Relaxed structures: In0.5Ga0.5As0.9375Sb0.0625/Al0.75Ga0.25As0.3125Sb0.6875 on InP(001)

Each layer is strained to the substrate's lattice, and an alloy is one quasirandom cell.

A superlattice of the two layers (Al18As32Ga16In14Sb16), relaxed in r2SCAN:
96
Lattice="8.3226 0 0 0 8.3226 0 0 0 36.0211" pbc="T T T"
In 0.027 4.276 0.648
Ga 4.142 4.217 0.692
In 0.003 8.213 0.708
In 4.174 8.29 0.804
As 6.152 4.201 2.103
As 2.177 4.279 2.19
As 2.06 8.198 2.339
As 6.28 8.3 2.308
In 2.085 2.119 3.718
In 6.234 2.149 3.736
Ga 2.125 6.194 3.757
In 6.209 6.186 3.805
As 0.121 6.125 5.194
As 4.153 2.082 5.322
As 0.004 2.192 5.299
As 4.048 6.234 5.299
Ga 4.12 0 6.672
Ga 0.045 4.194 6.702
Ga 4.125 4.156 6.664
In 0.037 8.286 6.705
As 6.222 4.237 7.99
As 2.109 4.144 8.101
As 6.112 8.237 8.096
As 2.208 0.022 8.208
Ga 2.201 6.204 9.476
Ga 6.102 6.197 9.459
Ga 2.129 2.124 9.564
In 6.211 2.113 9.565
Sb 8.312 6.241 10.856
As 0.12 2.089 10.968
As 4.15 6.124 10.971
As 4.053 2.195 11.089
Ga 4.116 4.193 12.534
In 4.108 8.287 12.483
In 0.07 0.053 12.584
In 0.037 4.118 12.6
As 6.221 0.03 13.997
As 6.122 4.142 13.969
As 2.191 4.257 14.108
As 2.12 8.231 14.192
In 6.228 6.253 15.518
In 2.134 2.104 15.634
In 6.179 2.078 15.584
Ga 2.104 6.224 15.613
As 0.066 6.243 17.029
As 8.297 2.075 17.133
As 4.104 6.26 17.075
As 4.181 2.069 17.265
Al 8.245 4.19 18.407
Al 4.249 4.224 18.468
Al 0.006 8.292 18.453
Al 4.152 8.266 18.535
Sb 2.064 4.19 19.922
As 6.267 4.216 19.877
As 2.05 8.276 19.882
As 6.267 8.269 19.855
Al 6.251 2.072 21.168
Al 2.068 1.954 21.301
Ga 6.305 6.255 21.34
Ga 1.995 6.336 21.423
Sb 4.193 2.061 22.82
Sb 8.282 2.069 22.83
As 8.294 6.262 22.834
Sb 4.169 6.271 22.909
Al 8.311 4.271 24.301
Al 8.302 8.221 24.317
Al 4.16 4.127 24.444
Ga 4.185 0.044 24.468
Sb 2.039 0.016 25.966
Sb 6.289 0.015 25.982
Sb 2.026 4.141 25.977
Sb 6.284 4.153 25.992
Al 2.077 6.243 27.541
Ga 6.242 6.264 27.522
Al 1.947 2.074 27.632
Al 6.365 2.064 27.621
As 8.303 2.043 29.14
Sb 4.169 2.059 29.106
Sb 4.183 6.261 29.104
Sb 8.299 6.262 29.114
Al 8.222 4.059 30.556
Al 8.311 0.083 30.672
Al 4.285 4.17 30.665
Al 4.169 8.311 30.746
As 6.257 0.013 32.099
As 6.289 4.149 32.087
Sb 2.057 4.156 32.063
As 2.063 8.315 32.08
Al 2.106 1.974 33.53
Al 6.227 2.086 33.48
Ga 6.335 6.242 33.496
Ga 1.982 6.317 33.558
Sb 0 2.056 35.041
Sb 4.173 6.209 35.022
As 8.306 6.271 34.969
Sb 4.168 2.137 35.13
